Relaxed crystal structures

La2SnO (P4/nmm), relaxed in HSE06:
{"group": "P4/nmm", "origin": 2, "cell": {"a": 4.766, "c": 9.318}, "sites": [["La", "2a", 0.75, 0.25, 0], ["La", "2c", 0.25, 0.25, 0.3368], ["Sn", "2c", 0.25, 0.25, 0.7088], ["O", "2c", 0.25, 0.25, 0.081]]}

La2SnO (P4/nmm), relaxed in HSE06:
{"group": "P4/nmm", "origin": 2, "cell": {"a": 4.503, "c": 12.039}, "sites": [["O", "2a", 0.75, 0.25, 0], ["La", "2c", 0.25, 0.25, 0.0809], ["Sn", "2c", 0.25, 0.25, 0.344], ["La", "2c", 0.25, 0.25, 0.6185]]}

Ca3Al2O6 (R-3c), relaxed in HSE06:
{"group": "R-3c", "cell": {"a": 10.837, "c": 26.679}, "sites": [["Ca", "6a", 0, 0, 0.25], ["Ca", "12c", 0, 0, 0.1314], ["Ca", "18d", 0.5, 0, 0], ["Ca", "18e", 0.5215, 0, 0.25], ["Al", "36f", 0.832, 0.1398, 0.0325], ["O", "36f", 0.723, 0.9609, 0.014], ["O", "36f", 0.9164, 0.1435, 0.0892], ["O", "36f", 0.7181, 0.2076, 0.024]]}
